Relaxed structures: amorphous Co57B22P21

A learned potential made each cell by melting and quenching, and DFT then relaxed it at 0 K.

A cell of the glass, with its volume free (22 B, 57 Co and 21 P atoms), relaxed in r2SCAN:
100
Lattice="9.9419 0 0 0 9.9419 0 0 0 9.9419" pbc="T T T"
Co 0.381 4.637 0.071
Co 6.289 6.631 0.148
Co 2.855 1.74 0.216
P 8.615 6.605 0.154
B 5.85 8.759 0.249
Co 0.574 0.716 0.423
Co 7.835 8.641 0.43
B 1.038 2.783 0.468
P 8.386 0.779 0.837
Co 6.727 2.498 0.951
Co 4.221 3.604 1.041
B 2.961 7.117 1.015
Co 2.764 9.32 1.172
P 8.408 3.849 1.383
Co 4.934 0.506 1.508
Co 2.228 5.263 1.594
B 1.477 1.799 1.824
Co 9.675 7.201 1.953
P 0.762 9.077 2.041
P 6.566 6.105 2.139
Co 6.139 8.171 2.204
Co 0.299 3.434 2.314
Co 4.374 6.271 2.259
Co 7.191 0.446 2.589
Co 9.713 0.969 2.745
Co 3.269 2.047 2.695
P 5.672 2.071 2.932
P 3.715 4.318 3.015
Co 8.354 5.301 3.037
P 0.586 5.489 2.963
B 3.693 9.876 2.959
Co 5.925 4.314 3.106
Co 2.659 7.895 3.09
Co 7.894 2.782 3.277
B 5.418 9.742 3.381
P 8.169 7.5 3.482
B 1.294 2.169 3.551
P 4.821 7.433 4.03
Co 2.06 0.36 4.088
Co 1.884 4.1 4.127
Co 9.918 8.765 4.144
B 9.659 2.406 4.2
P 8.398 0.457 4.413
Co 6.659 8.612 4.548
B 2.688 2.294 4.575
Co 4.618 2.959 4.669
Co 1.148 6.5 4.741
Co 3.798 5.603 4.786
Co 6.283 1.098 4.91
Co 4.139 9.316 4.934
P 8.127 4.315 4.959
P 1.971 8.435 5.211
Co 8.634 6.404 5.42
Co 6.196 5.019 5.495
Co 8.397 2.305 5.75
B 3.123 1.223 5.786
Co 0.976 1.953 5.77
B 0.622 9.901 5.836
B 1.969 5.121 5.884
P 6.23 2.96 6.197
Co 5.186 7.233 6.212
Co 2.894 3.387 6.285
Co 0.048 4.248 6.288
P 5.788 9.487 6.477
Co 7.969 9.845 6.488
B 0.699 6.139 6.628
Co 2.641 7.06 6.725
Co 0.197 8.133 6.77
P 3.924 5.239 6.947
Co 4.729 1.413 6.989
Co 2.707 9.644 7.029
P 7.245 6.518 7.058
B 9.58 2.525 7.313
B 2.79 1.762 7.491
B 8.078 1.571 7.627
B 4.137 8.22 7.621
Co 0.168 0.545 7.75
Co 5.769 5.318 7.92
Co 1.929 5.043 8.034
Co 9.262 6.054 8.004
Co 6.391 8.292 8.146
B 9.519 4.093 8.223
B 1.203 6.912 8.195
Co 6.49 2.876 8.289
P 8.569 8.88 8.273
Co 1.336 2.745 8.395
Co 3.883 3.385 8.49
Co 6.962 0.629 9.026
P 1.989 9.867 9.013
Co 2.736 7.831 9.074
Co 4.389 9.67 9.09
Co 8.896 2.398 9.266
B 4.731 7.62 9.291
Co 7.873 4.662 9.439
Co 0.222 8.149 9.432
P 5.028 1.759 9.466
Co 3.902 5.713 9.675
P 5.779 4.458 9.835
B 1.848 6.164 9.765
B 2.415 3.981 9.85

A cell of the glass, with its volume free (22 B, 57 Co and 21 P atoms), relaxed in r2SCAN:
100
Lattice="9.8959 0 0 0 9.8959 0 0 0 9.8959" pbc="T T T"
Co 8.473 8.53 0.148
Co 4.755 9.321 0.151
P 0.277 2.37 0.299
P 6.138 1.049 0.409
Co 0.416 6.929 0.359
Co 8.429 3.632 0.481
B 6.459 4.022 0.52
Co 4.522 6.618 0.484
P 6.696 7.284 0.587
B 9.176 5.388 0.734
Co 1.141 4.441 0.755
Co 0.348 0.238 0.975
P 2.422 6.457 1.006
P 3.185 2.923 1.103
Co 2.942 0.439 1.403
B 5.382 5.044 1.517
Co 5.361 2.756 1.652
P 7.925 0.133 1.782
Co 7.36 5.419 1.893
P 4.015 8.351 1.87
Co 1.41 2.321 2.106
Co 3.509 4.939 2.154
Co 5.572 0.128 2.35
P 9.562 7.556 2.268
P 7.503 3.151 2.399
Co 1.877 8.237 2.448
Co 7.448 8.027 2.51
Co 1.228 5.882 2.731
Co 9.51 4.029 2.803
Co 5.276 6.732 2.763
Co 9.003 1.569 2.95
P 1.291 0.465 3.086
B 1.801 3.96 3.053
B 3.043 6.494 3.345
B 3.237 9.715 3.314
P 5.713 1.934 3.617
Co 3.525 2.929 3.629
Co 5.735 4.369 3.56
B 7.808 4.625 3.847
B 6.922 6.222 3.94
Co 9.598 9.087 3.901
Co 8.958 6.277 3.952
P 5.98 8.308 4.242
Co 7.156 0.274 4.295
Co 3.764 8.035 4.251
Co 1.173 2.45 4.564
P 0.641 4.712 4.61
Co 4.566 0.428 4.654
Co 7.459 2.779 4.688
Co 1.667 6.797 4.901
P 9.109 1.308 5.095
P 4.113 4.563 5.084
Co 2.137 9.737 5.061
B 3.114 1.668 5.212
Co 5.3 6.346 5.239
Co 5.087 2.622 5.583
P 9.727 7.797 5.633
Co 7.461 7.471 5.678
Co 7.272 5.01 5.788
B 3.081 7.84 6.067
P 6.148 0.834 6.212
Co 9.652 5.677 6.32
Co 2.884 3.295 6.432
Co 5.1 8.574 6.401
Co 3.235 5.875 6.55
Co 9.84 9.761 6.508
P 1.628 1.367 6.606
B 6.753 3.251 6.601
Co 0.343 3.164 6.932
Co 8.093 1.717 7.042
Co 3.884 1.012 7.086
B 8.355 3.941 7.088
Co 5.214 4.486 7.137
B 6.202 6.402 7.127
Co 1.477 7.506 7.257
P 1.487 4.939 7.431
B 7.983 5.964 7.539
B 7.017 8.337 7.454
Co 8.902 7.795 7.698
B 3.547 7.471 7.789
B 4.302 2.904 7.89
B 8.267 9.681 8.047
B 4.103 9.14 8.138
Co 6.265 0.165 8.195
B 4.596 5.964 8.303
Co 0.597 1.16 8.491
B 8.799 2.884 8.53
Co 9.407 4.898 8.589
Co 5.528 7.701 8.563
Co 6.493 2.875 8.698
Co 2.246 3.231 8.845
P 2.662 0.527 8.949
Co 2.659 5.871 8.905
P 0.497 8.886 8.896
Co 6.698 5.527 9.098
B 8.447 6.606 9.263
Co 2.585 8.32 9.409
Co 4.252 1.795 9.491
Co 8.182 1.129 9.596
Co 4.527 4.259 9.6

A cell of the glass, with its volume free (22 B, 57 Co and 21 P atoms), relaxed in r2SCAN:
100
Lattice="9.9299 0 0 0 9.9299 0 0 0 9.9299" pbc="T T T"
Co 7.933 2.295 0.243
P 5.762 6.383 0.273
Co 9.685 0.346 0.421
B 9.898 2.387 0.408
Co 6.814 4.545 0.577
P 8.904 4.701 0.636
Co 3.438 0.185 0.725
Co 0.706 6.094 0.651
Co 3.548 6.546 0.745
B 9.52 7.957 0.86
Co 1.618 8.352 0.882
Co 5.289 8.353 0.928
Co 7.678 8.843 1.122
Co 0.767 3.792 1.55
Co 4.418 4.195 1.581
P 3.196 2.102 1.694
P 6.18 2.857 1.662
Co 5.822 0.722 1.784
P 8.101 0.905 2.032
P 2.504 5.179 1.997
P 3.47 8.398 2.059
Co 8.598 6.503 2.179
Co 1.131 1.491 2.296
B 0.502 7.292 2.362
Co 8.301 3.632 2.547
P 6.607 7.587 2.528
Co 9.687 9.121 2.631
Co 6.345 5.473 2.983
Co 3.293 0.4 3.242
Co 0.93 5.621 3.314
Co 2.699 3.38 3.389
B 1.238 0.038 3.566
P 0.301 3.17 3.56
Co 1.95 8.07 3.606
Co 7.243 9.348 3.564
P 4.888 3.905 3.687
Co 6.535 2.369 3.767
Co 9.019 1.373 3.899
Co 4.814 8.181 3.932
P 5.414 0.484 4.02
P 8.17 5.316 4.015
P 5.329 6.089 4.78
Co 1.43 1.565 4.851
Co 9.319 6.978 4.868
B 2.123 9.643 5.037
Co 4.388 2.164 5.066
Co 0.071 9.277 5.089
Co 8.292 3.474 5.197
P 1.987 5.978 5.165
Co 1.157 3.97 5.352
Co 3.761 4.659 5.412
P 7.7 8.404 5.447
P 3.26 8.157 5.471
Co 7.18 0.862 5.648
B 2.753 2.913 5.885
B 8.487 5.384 5.996
Co 4.588 9.823 6.037
P 6.35 2.84 6.124
B 2.946 1.165 6.215
P 9.555 1.179 6.162
Co 5.895 7.607 6.415
Co 5.992 5.086 6.619
B 0.25 7.902 6.587
Co 0.415 5.809 6.798
P 9.658 3.702 6.919
B 6.476 9.452 6.886
Co 1.552 9.471 7.073
Co 1.412 2.172 7.231
B 4.156 5.526 7.239
Co 8.239 6.941 7.2
Co 2.504 7.01 7.181
Co 8.702 9.379 7.216
Co 4.557 3.052 7.345
Co 2.45 4.433 7.442
Co 8.149 2.253 7.503
B 3.468 8.713 7.457
B 4.983 9.252 7.97
Co 6.018 1.172 8.113
B 6.479 6.44 8.084
Co 3.474 0.757 8.162
Co 7.793 4.664 8.185
B 2.946 2.822 8.526
Co 4.599 7.238 8.467
B 1.373 5.731 8.622
Co 0.369 7.698 8.623
B 6.321 3.216 8.733
B 3.203 5.848 8.721
B 9.458 5.839 8.675
Co 6.698 8.629 8.719
Co 0.271 3.934 8.948
P 7.972 0.555 8.952
Co 4.915 4.743 8.982
P 1.709 9.832 9.224
B 2.217 7.184 9.342
B 8.671 8.644 9.26
B 5.138 0.181 9.656
Co 7.998 6.725 9.695
Co 4.598 2.353 9.801
Co 1.791 1.968 9.871
Co 2.572 4.33 9.867

A cell of the glass, with its volume free (22 B, 57 Co and 21 P atoms), relaxed in r2SCAN:
100
Lattice="9.9301 0 0 0 9.9301 0 0 0 9.9301" pbc="T T T"
Co 4.779 6.943 0.212
P 8.089 2.119 0.291
Co 3.06 3.293 0.436
P 4.708 4.676 0.419
P 8.925 8.677 0.351
B 1.17 2.457 0.463
P 1.192 5.996 0.848
Co 9.924 0.807 0.87
Co 4.575 9.44 0.934
Co 2.522 0.963 0.98
P 8.083 5.433 1.046
Co 7.35 7.42 1.133
Co 7.216 0.044 1.264
B 2.587 8.93 1.278
Co 6.409 2.484 1.575
Co 1.143 4.065 1.775
Co 3.233 5.699 1.9
B 3.779 7.757 1.917
Co 6.155 5.149 1.986
B 1.141 9.639 2.154
Co 1.531 7.6 2.272
P 4.327 1.246 2.414
Co 8.454 3.806 2.405
P 0.103 2.259 2.475
Co 4.365 3.431 2.51
Co 9.146 8.874 2.515
P 7.099 1.14 3.146
Co 2.242 2.136 3.148
P 7.067 7.804 3.256
Co 2.907 9.569 3.297
P 2.485 4.217 3.415
Co 4.937 6.975 3.399
Co 5.551 9.483 3.353
B 3.002 7.282 3.47
B 0.044 7.374 3.499
Co 0.654 5.546 3.937
P 5.132 4.837 3.978
Co 6.47 3.09 4.085
Co 0.566 0.157 4.171
B 8.493 9.919 4.244
Co 8.772 2.019 4.288
P 8.767 4.421 4.4
Co 7.064 5.811 4.372
B 0.807 2.18 4.617
Co 8.674 8.008 4.743
Co 4.322 1.415 4.761
Co 1.564 7.718 4.816
B 2.332 1.138 4.851
Co 3.188 5.628 4.881
Co 6.797 0.777 5.316
P 3.976 7.665 5.286
Co 6.175 7.892 5.399
Co 2.377 3.257 5.489
B 0.85 9.238 5.898
Co 4.865 3.805 5.978
P 1.267 5.907 6.012
Co 9.765 3.386 6.113
Co 9.04 5.928 6.117
Co 2.938 9.465 6.071
P 5.097 9.592 6.097
Co 7.407 4.156 6.153
B 8.287 2.06 6.299
B 6.44 2.491 6.287
Co 1.08 1.296 6.375
Co 8.884 9.887 6.384
B 3.094 1.7 6.495
P 6.257 5.985 6.49
B 3.375 4.957 6.8
P 8.217 7.811 6.933
Co 2.937 6.909 7.074
Co 4.97 1.555 7.244
Co 0.494 7.825 7.234
B 1.43 3.124 7.345
B 7.232 1.065 7.364
Co 6.688 9.156 7.539
B 5.876 3.452 7.766
Co 3.321 3.312 7.893
Co 0.72 5.038 7.888
B 2.323 8.715 8.013
Co 7.812 2.803 8.117
P 8.462 4.962 8.079
Co 4.938 5.262 8.06
P 0.436 9.926 8.079
Co 2.498 0.854 8.29
Co 4.37 8.857 8.262
Co 7.02 6.673 8.435
Co 0.292 2.123 8.611
B 1.429 6.786 8.777
Co 8.42 0.373 8.906
B 3.162 7.423 9.03
B 1.556 3.642 9.102
Co 2.807 5.454 9.242
Co 6.159 1.142 9.302
P 4.141 1.711 9.451
Co 9.419 6.619 9.547
Co 6.713 4.336 9.562
P 6.206 8.63 9.587
B 3.009 9.338 9.581
Co 1.175 8.51 9.759
Co 9.274 3.968 9.903
